Relaxed structures: P-3m1 CaI2(0001) on Pnma YF3(101)

6 cells of CaI2(0001) on 2 of YF3(101), with [1-100] along [10-1]; the film is strained by +1.9% and −0.5% in the plane and −1.1% along its normal. The learned potential PET-MAD placed the film on the substrate, for up to three pairs of terminations. DFT then relaxed up to 6 Å on each side of the interface, with the rest of the substrate held and the rest of the film rigid, and the same atoms of each slab alone.

The interface (18 Ca, 144 F, 36 I and 48 Y atoms), relaxed in r2SCAN+rVV10:
246
Lattice="0 7.7075 0 -13.67 0 0 0 0 56" pbc="T T F"
F -11.962 5.775 7.171
F -5.127 5.775 7.171
F -11.959 2.042 7.711
F -5.124 2.042 7.711
F -9.883 0.319 7.934
F -7.202 0.318 7.934
F -3.048 0.319 7.934
F -0.367 0.318 7.934
Y -11.961 4.046 8.508
Y -5.126 4.046 8.508
Y -11.962 7.634 8.604
Y -5.127 7.634 8.604
F -9.78 3.416 8.726
F -7.307 3.417 8.726
F -2.946 3.416 8.726
F -0.472 3.417 8.726
Y -8.544 1.412 9.28
Y -1.709 1.412 9.28
F -13.337 5.754 9.288
F -10.584 5.755 9.288
F -6.502 5.754 9.288
F -3.749 5.755 9.288
Y -8.544 4.994 9.903
Y -1.709 4.994 9.903
F -13.23 1.247 10.121
F -10.692 1.247 10.122
F -6.395 1.247 10.121
F -3.857 1.247 10.122
F -8.541 7.212 10.512
F -1.706 7.212 10.512
F -11.96 3.67 10.697
F -5.125 3.67 10.697
F -8.542 2.976 11.067
F -1.707 2.976 11.067
F -11.962 7.031 11.396
F -5.127 7.031 11.396
F -9.81 5.313 11.734
F -7.278 5.312 11.735
F -2.975 5.313 11.734
F -0.443 5.312 11.735
Y -11.962 1.484 11.995
Y -5.127 1.484 11.995
F -9.808 0.91 12.544
F -7.279 0.91 12.544
F -2.973 0.91 12.544
F -0.444 0.91 12.544
Y -11.962 5.082 12.51
Y -5.127 5.082 12.51
F -13.239 3.228 12.91
F -10.684 3.228 12.91
F -6.404 3.228 12.91
F -3.849 3.228 12.91
Y -8.544 6.762 12.981
Y -1.709 6.762 12.981
Y -8.544 2.603 13.43
Y -1.709 2.603 13.43
F -13.239 6.507 13.754
F -10.684 6.507 13.754
F -6.404 6.507 13.754
F -3.849 6.507 13.754
F -8.544 4.795 14.148
F -1.709 4.795 14.148
F -11.961 1.163 14.299
F -5.126 1.163 14.299
F -8.544 0.525 14.758
F -1.709 0.525 14.758
F -11.961 4.601 14.91
F -5.126 4.601 14.91
F -9.821 2.889 15.304
F -7.266 2.889 15.304
F -2.986 2.889 15.304
F -0.431 2.889 15.304
Y -11.961 6.794 15.628
Y -5.126 6.794 15.628
Y -11.961 2.634 16.077
Y -5.126 2.634 16.077
F -9.821 6.168 16.148
F -7.266 6.168 16.148
F -2.986 6.168 16.148
F -0.431 6.168 16.148
F -13.239 0.785 16.496
F -10.684 0.785 16.496
F -6.404 0.785 16.496
F -3.849 0.785 16.496
Y -8.544 4.319 16.567
Y -1.709 4.319 16.567
Y -8.544 0.159 17.016
Y -1.709 0.159 17.016
F -13.239 4.064 17.34
F -10.684 4.064 17.34
F -6.404 4.064 17.34
F -3.849 4.064 17.34
F -8.544 2.352 17.735
F -1.709 2.352 17.735
F -11.961 6.427 17.886
F -5.126 6.427 17.886
F -8.544 5.79 18.345
F -1.709 5.79 18.345
F -11.961 2.158 18.496
F -5.126 2.158 18.496
F -9.821 0.446 18.891
F -7.266 0.446 18.891
F -2.986 0.446 18.891
F -0.431 0.446 18.891
Y -11.961 4.35 19.214
Y -5.126 4.35 19.214
Y -11.961 0.191 19.663
Y -5.126 0.191 19.663
F -9.821 3.725 19.735
F -7.266 3.725 19.735
F -2.986 3.725 19.735
F -0.431 3.725 19.735
F -13.239 6.049 20.082
F -10.684 6.049 20.082
F -6.404 6.049 20.082
F -3.849 6.049 20.082
Y -8.544 1.875 20.154
Y -1.709 1.875 20.154
Y -8.544 5.423 20.603
Y -1.709 5.423 20.603
F -13.239 1.62 20.926
F -10.684 1.62 20.926
F -6.404 1.62 20.926
F -3.849 1.62 20.926
F -8.544 7.616 21.321
F -1.709 7.616 21.321
F -11.961 3.984 21.472
F -5.126 3.984 21.472
F -8.544 3.346 21.931
F -1.709 3.346 21.931
F -11.961 7.422 22.082
F -5.126 7.422 22.082
F -9.821 5.71 22.477
F -7.266 5.71 22.477
F -2.986 5.71 22.477
F -0.431 5.71 22.477
Y -11.961 1.907 22.801
Y -5.126 1.907 22.801
Y -11.963 5.446 23.247
Y -5.124 5.445 23.246
F -9.824 1.295 23.349
F -7.267 1.296 23.35
F -2.987 1.306 23.351
F -0.427 1.305 23.351
F -13.224 3.606 23.684
F -10.695 3.606 23.669
F -6.393 3.604 23.667
F -3.862 3.605 23.682
Y -8.543 7.135 23.727
Y -1.709 7.142 23.717
Y -8.546 3.016 24.214
Y -1.707 3.035 24.227
F -13.23 6.905 24.493
F -10.698 6.901 24.486
F -6.389 6.904 24.48
F -3.859 6.907 24.487
F -1.707 5.198 24.843
F -8.545 5.186 24.886
F -5.128 1.529 25.148
F -11.96 1.535 25.155
F -1.703 0.82 25.544
F -8.55 0.817 25.553
F -11.96 5.007 25.708
F -5.127 5.004 25.691
F -9.828 3.229 26.062
F -7.262 3.222 26.055
F -2.978 3.261 26.09
F -0.438 3.268 26.097
Y -11.963 7.235 26.315
Y -5.124 7.226 26.312
Y -11.966 3.099 26.936
Y -5.122 3.091 26.919
F -9.932 6.5 26.923
F -7.167 6.503 26.897
F -3.093 6.462 26.93
F -0.315 6.462 26.955
F -13.207 1.112 27.471
F -10.729 1.116 27.512
F -6.358 1.107 27.506
F -3.879 1.104 27.466
Y -8.539 4.601 27.496
Y -1.714 4.581 27.6
Y -8.545 0.471 27.747
Y -1.707 0.464 27.728
F -10.608 4.23 28.213
F -6.459 4.248 28.185
F -13.315 4.179 28.296
F -3.791 4.191 28.269
F -8.526 2.525 28.423
F -1.722 2.48 28.473
F -8.518 6.347 28.974
F -1.734 6.427 29.022
I -13.663 0.643 31.32
I -4.604 0.603 31.268
I -9.175 0.687 31.401
I -6.88 4.439 31.429
I -2.311 4.365 31.427
I -11.427 4.482 31.418
Ca -2.309 7.026 33.027
Ca -4.604 3.163 33.14
Ca -11.437 7.045 33.143
Ca -6.862 7.04 33.097
Ca -9.159 3.248 33.186
Ca -0.017 3.197 33.158
I -4.57 5.793 34.846
I -11.429 1.916 34.914
I -6.87 1.893 34.891
I -2.314 1.86 34.859
I -9.139 5.838 34.911
I -0.065 5.808 34.877
I -9.149 0.679 38.308
I -4.593 0.679 38.308
I -0.036 0.679 38.308
I -11.428 4.532 38.308
I -6.871 4.532 38.308
I -2.314 4.532 38.308
Ca -9.149 3.262 40.073
Ca -4.593 3.262 40.073
Ca -0.036 3.262 40.073
Ca -11.428 7.115 40.073
Ca -6.871 7.115 40.073
Ca -2.314 7.115 40.073
I -11.428 1.99 41.839
I -6.871 1.99 41.839
I -2.314 1.99 41.839
I -9.149 5.844 41.839
I -4.593 5.844 41.839
I -0.036 5.844 41.839
I -9.153 0.725 45.288
I -4.596 0.725 45.288
I -0.039 0.725 45.288
I -11.431 4.579 45.288
I -6.874 4.579 45.288
I -2.318 4.579 45.288
Ca -9.154 3.312 47.053
Ca -4.597 3.312 47.053
Ca -0.041 3.312 47.053
Ca -11.432 7.166 47.053
Ca -6.876 7.166 47.053
Ca -2.319 7.166 47.053
I -11.431 2.041 48.809
I -6.874 2.041 48.809
I -2.318 2.041 48.809
I -9.153 5.895 48.809
I -4.596 5.895 48.809
I -0.04 5.895 48.809

The strained slab of P-3m1 CaI2(0001) alone (18 Ca and 36 I atoms), relaxed in r2SCAN+rVV10:
54
Lattice="0 7.7075 0 -13.67 0 0 0 0 30.72" pbc="T T F"
I -9.167 0.598 6.628
I -4.609 0.599 6.627
I -0.053 0.6 6.628
I -2.329 4.45 6.63
I -11.444 4.452 6.627
I -6.89 4.451 6.625
Ca -9.166 3.183 8.385
Ca -4.609 3.182 8.382
Ca -0.054 3.184 8.383
Ca -11.445 7.037 8.384
Ca -6.888 7.036 8.382
Ca -2.331 7.037 8.385
I -11.445 1.916 10.146
I -6.886 1.916 10.145
I -2.331 1.917 10.148
I -9.165 5.771 10.145
I -4.609 5.77 10.145
I -0.053 5.771 10.146
I -9.165 0.666 13.594
I -4.608 0.666 13.594
I -0.051 0.666 13.594
I -11.443 4.52 13.594
I -6.886 4.52 13.594
I -2.33 4.52 13.594
Ca -9.165 3.249 15.359
Ca -4.608 3.249 15.359
Ca -0.051 3.249 15.359
Ca -11.443 7.102 15.359
Ca -6.886 7.102 15.359
Ca -2.33 7.102 15.359
I -11.443 1.977 17.124
I -6.886 1.977 17.124
I -2.33 1.977 17.124
I -9.165 5.831 17.124
I -4.608 5.831 17.124
I -0.051 5.831 17.124
I -9.168 0.712 20.573
I -4.611 0.712 20.573
I -0.055 0.712 20.573
I -11.446 4.566 20.573
I -6.89 4.566 20.573
I -2.333 4.566 20.573
Ca -9.169 3.3 22.338
Ca -4.613 3.3 22.338
Ca -0.056 3.3 22.338
Ca -11.448 7.153 22.338
Ca -6.891 7.153 22.338
Ca -2.334 7.153 22.338
I -11.447 2.028 24.095
I -6.89 2.028 24.095
I -2.333 2.028 24.095
I -9.168 5.882 24.095
I -4.612 5.882 24.095
I -0.055 5.882 24.095
